Relaxed surfaces of VIn3O6 (Ia-3)

Miller indices refer to the conventional cell with roughly a = 9.9 Å. A slab's termination, or an adsorbate's site, needn't be the most stable one. Unless it was free, the lattice is the bulk crystal's, which may come from another functional.

A (111) slab with H added as an adsorbate (HIn48O96V16, net moment 1 μB), relaxed in r2SCAN+U with the first 46 atoms held:
161
Lattice="14.12 0 0 7.06 12.2283 0 0 0 25.2236" pbc="T T F"
O 5.141 5.232 6.045
O 16.083 5.155 6.042
O 17.61 7.942 6.053
O 3.762 2.091 6.339
O 14.063 7.926 6.336
O 6.9 8.317 6.329
O 10.8 8.13 6.495
O 8.705 11.039 6.483
O 12.279 11.397 6.485
O 6.801 1.84 6.578
O 12.326 5.422 6.589
O 19.72 11.075 6.582
In 3.334 0.096 6.8
In 8.837 8.946 6.807
In 12.55 9.291 6.808
In 2.087 3.257 6.943
V 3.534 6.111 6.886
In 6.729 6.287 6.941
In 15.905 8.791 6.952
In 5.303 3.347 7.073
In 14.378 5.963 7.075
In 19.165 9.024 7.077
V 6.929 0.02 7.186
V 10.681 6.221 7.191
V 7.11 12.099 7.185
In 8.494 2.846 7.342
In 12.347 3.453 7.349
In 18.003 12.041 7.345
O 9.054 0.729 7.458
O 1.474 1.24 7.512
O 12.493 1.358 7.456
O 10.233 4.024 7.457
O 8.78 6.769 7.521
O 14.464 10.329 7.525
O 14.386 3.884 7.887
O 7.101 4.396 7.869
O 17.362 10.058 7.872
O 3.576 4.324 8.07
O 5.069 7.048 8.077
O 16.076 6.963 8.08
O 8.991 9.313 8.915
O 12.151 9.251 8.917
O 10.624 11.976 8.905
O 6.833 0.225 9.106
O 10.901 6.198 9.112
O 6.978 11.919 9.106
O 5.578 2.797 9.382
O 13.756 5.999 9.403
O 19.507 9.539 9.397
O 8.621 2.785 9.5
O 12.227 3.373 9.498
O 17.989 12.178 9.495
In 1.779 0.761 9.701
In 12.598 1.239 9.736
In 10.283 4.185 9.749
In 9.037 7.271 9.699
In 13.896 10.303 9.707
In 8.891 0.697 9.75
V 7.015 4.063 9.934
V 14.132 4.117 9.946
V 10.589 10.186 9.899
V 17.685 10.151 9.933
In 5.045 0.891 10.119
In 3.82 3.949 10.104
In 15.637 6.936 10.114
In 5.265 7.444 10.11
In 12.376 7.41 10.132
In 7.296 10.035 10.139
O 15.964 4.757 10.406
O 5.544 5.327 10.403
O 17.331 8.237 10.402
O 14.439 2.128 10.467
O 8.563 5.33 10.451
O 15.809 10.878 10.463
O 3.218 1.907 10.752
O 7.335 7.934 10.78
O 14.177 8.487 10.777
O 10.564 8.365 10.892
O 9.02 11.129 10.901
O 12.186 11.075 10.889
O 12.099 1.146 11.816
O 10.607 3.91 11.834
O 9.026 1.13 11.851
O 7.017 3.739 12.029
O 13.85 4.275 12.038
O 17.976 10.31 12.001
O 5.397 1.326 12.269
O 3.839 4.061 12.272
O 12.585 6.901 12.298
O 15.724 6.87 12.284
O 5.168 7.408 12.283
O 6.749 10.091 12.304
In 13.894 2.192 12.631
In 8.798 4.825 12.615
In 15.925 4.778 12.62
In 5.541 5.282 12.617
In 17.377 8.264 12.615
In 16.158 11.314 12.629
V 3.513 2.061 12.797
V 7.066 8.117 12.796
V 14.155 8.156 12.794
V 10.588 2.051 12.85
In 7.298 1.915 13.032
In 12.129 4.954 13.043
In 10.887 8.054 12.993
In 8.58 11.043 13.007
In 12.299 11.519 12.984
In 19.399 11.518 12.969
O 3.224 0.007 13.269
O 1.712 2.697 13.309
O 7.394 6.236 13.336
O 8.987 8.905 13.268
O 12.524 9.447 13.252
O 15.63 9.389 13.323
O 14.154 0.317 13.606
O 14.361 11.988 13.639
O 10.262 6.045 13.653
O 12.128 2.909 13.838
O 9.072 2.968 13.835
O 10.574 0.183 13.877
O 3.905 2.176 14.741
O 16.103 5.163 14.677
O 5.091 5.281 14.667
O 17.592 7.856 14.676
O 14.061 7.794 14.782
O 6.786 8.405 14.818
H 6.49 10.203 14.834
O 19.872 10.785 15.108
O 6.729 1.895 15.195
O 12.379 5.448 15.234
O 10.966 8.178 15.332
O 8.705 10.88 15.334
O 12.18 11.501 15.316
In 3.237 0.193 15.419
In 8.88 8.791 15.408
In 12.685 9.371 15.389
V 14.22 12.198 15.549
In 2.019 3.193 15.64
V 10.5 6.014 15.56
In 6.811 6.256 15.645
In 15.875 8.862 15.612
V 14.155 0.176 15.687
In 5.291 3.435 15.751
In 14.425 5.911 15.78
V 3.502 6.068 15.842
In 8.628 2.942 15.939
In 12.308 3.242 15.944
In 19.024 8.863 15.871
In 17.744 12.191 15.983
O 8.826 6.815 16.135
O 14.419 10.348 16.108
O 1.639 1.229 16.246
O 8.833 0.845 16.327
O 12.385 1.135 16.308
O 10.368 4.093 16.278
O 17.452 10.165 16.346
O 14.251 3.874 16.378
O 7.115 4.299 16.394
O 3.576 4.256 16.662
O 5.125 7.015 16.736
O 16.01 6.991 16.67

A (111) slab with H added as an adsorbate (HIn48O96V16), relaxed in r2SCAN+U with the first 46 atoms held:
161
Lattice="14.12 0 0 7.06 12.2283 0 0 0 25.2236" pbc="T T F"
O 5.141 5.232 6.045
O 16.083 5.155 6.042
O 17.61 7.942 6.053
O 3.762 2.091 6.339
O 14.063 7.926 6.336
O 6.9 8.317 6.329
O 10.8 8.13 6.495
O 8.705 11.039 6.483
O 12.279 11.397 6.485
O 6.801 1.84 6.578
O 12.326 5.422 6.589
O 19.72 11.075 6.582
In 3.334 0.096 6.8
In 8.837 8.946 6.807
In 12.55 9.291 6.808
In 2.087 3.257 6.943
V 3.534 6.111 6.886
In 6.729 6.287 6.941
In 15.905 8.791 6.952
In 5.303 3.347 7.073
In 14.378 5.963 7.075
In 19.165 9.024 7.077
V 6.929 0.02 7.186
V 10.681 6.221 7.191
V 7.11 12.099 7.185
In 8.494 2.846 7.342
In 12.347 3.453 7.349
In 18.003 12.041 7.345
O 9.054 0.729 7.458
O 1.474 1.24 7.512
O 12.493 1.358 7.456
O 10.233 4.024 7.457
O 8.78 6.769 7.521
O 14.464 10.329 7.525
O 14.386 3.884 7.887
O 7.101 4.396 7.869
O 17.362 10.058 7.872
O 3.576 4.324 8.07
O 5.069 7.048 8.077
O 16.076 6.963 8.08
O 8.991 9.313 8.915
O 12.151 9.251 8.917
O 10.624 11.976 8.905
O 6.833 0.225 9.106
O 10.901 6.198 9.112
O 6.978 11.919 9.106
O 5.575 2.803 9.389
O 13.779 5.997 9.424
O 19.498 9.538 9.406
O 8.613 2.79 9.496
O 12.207 3.351 9.493
O 17.989 12.173 9.503
In 8.888 0.701 9.737
In 1.785 0.758 9.693
In 12.6 1.232 9.741
In 10.282 4.18 9.735
In 9.038 7.274 9.703
In 13.899 10.305 9.702
V 7.018 4.06 9.928
V 14.133 4.123 9.926
V 10.594 10.185 9.896
V 17.687 10.158 9.941
In 5.046 0.892 10.127
In 3.821 3.95 10.105
In 15.631 6.958 10.111
In 5.256 7.442 10.114
In 12.382 7.414 10.125
In 7.292 10.038 10.132
O 14.453 2.135 10.439
O 16.034 4.837 10.444
O 5.527 5.327 10.414
O 17.323 8.242 10.433
O 8.575 5.328 10.455
O 15.818 10.878 10.464
O 14.169 8.492 10.743
O 3.219 1.906 10.757
O 7.325 7.935 10.785
O 10.569 8.365 10.904
O 9.024 11.125 10.899
O 12.186 11.074 10.91
O 9.005 1.15 11.829
O 12.169 1.119 11.843
O 10.614 3.86 11.834
O 13.86 4.311 11.946
O 7.018 3.739 12.014
O 17.972 10.311 12.042
O 5.395 1.34 12.284
O 3.849 4.013 12.321
O 12.618 6.91 12.296
O 15.652 6.917 12.328
O 5.152 7.402 12.304
O 6.748 10.111 12.303
In 13.902 2.214 12.603
In 8.801 4.816 12.606
In 15.935 4.808 12.616
In 5.558 5.275 12.607
In 17.368 8.281 12.628
In 16.154 11.346 12.605
V 10.6 2.045 12.839
V 3.519 2.074 12.8
V 7.061 8.123 12.796
V 14.167 8.168 12.806
In 7.307 1.92 13.031
In 12.132 4.954 13.001
In 10.902 8.058 12.996
In 8.595 11.016 12.993
In 12.309 11.524 12.997
In 19.412 11.483 13.041
O 3.21 0.058 13.252
O 7.404 6.236 13.322
O 8.992 8.902 13.262
O 12.591 9.432 13.285
O 1.671 2.763 13.371
O 15.602 9.44 13.362
O 14.217 0.334 13.64
O 10.272 6.039 13.622
O 14.37 11.999 13.651
O 10.565 0.255 13.839
O 12.202 2.933 13.823
O 9.059 2.966 13.836
O 5.141 5.235 14.662
O 16.142 5.279 14.684
O 17.545 7.885 14.701
O 3.829 2.199 14.833
O 6.789 8.373 14.797
O 14.147 7.848 14.935
O 6.732 1.896 15.232
O 12.386 5.467 15.19
O 19.714 11.005 15.238
O 10.958 8.191 15.301
O 8.68 10.904 15.311
O 12.147 11.517 15.291
In 3.193 0.197 15.409
In 8.848 8.812 15.4
In 12.673 9.393 15.441
V 10.494 6.022 15.539
V 14.093 0.145 15.557
In 2.019 3.223 15.622
In 6.845 6.248 15.622
In 15.882 9.008 15.572
V 14.254 12.22 15.561
In 14.403 5.93 15.715
In 5.313 3.417 15.79
V 3.628 6.073 15.792
In 19.103 8.982 15.754
In 8.66 2.933 15.944
In 12.342 3.289 15.927
In 17.869 12.155 15.944
O 8.841 6.829 16.141
O 1.476 1.196 16.15
O 14.38 10.401 16.201
O 8.918 0.827 16.276
O 12.501 1.208 16.273
O 10.391 4.121 16.264
O 14.299 3.953 16.407
O 7.143 4.3 16.418
O 17.442 10.134 16.416
O 5.113 7.059 16.645
O 3.596 4.312 16.67
O 16.03 7.012 16.83
H 16.114 7.008 17.789
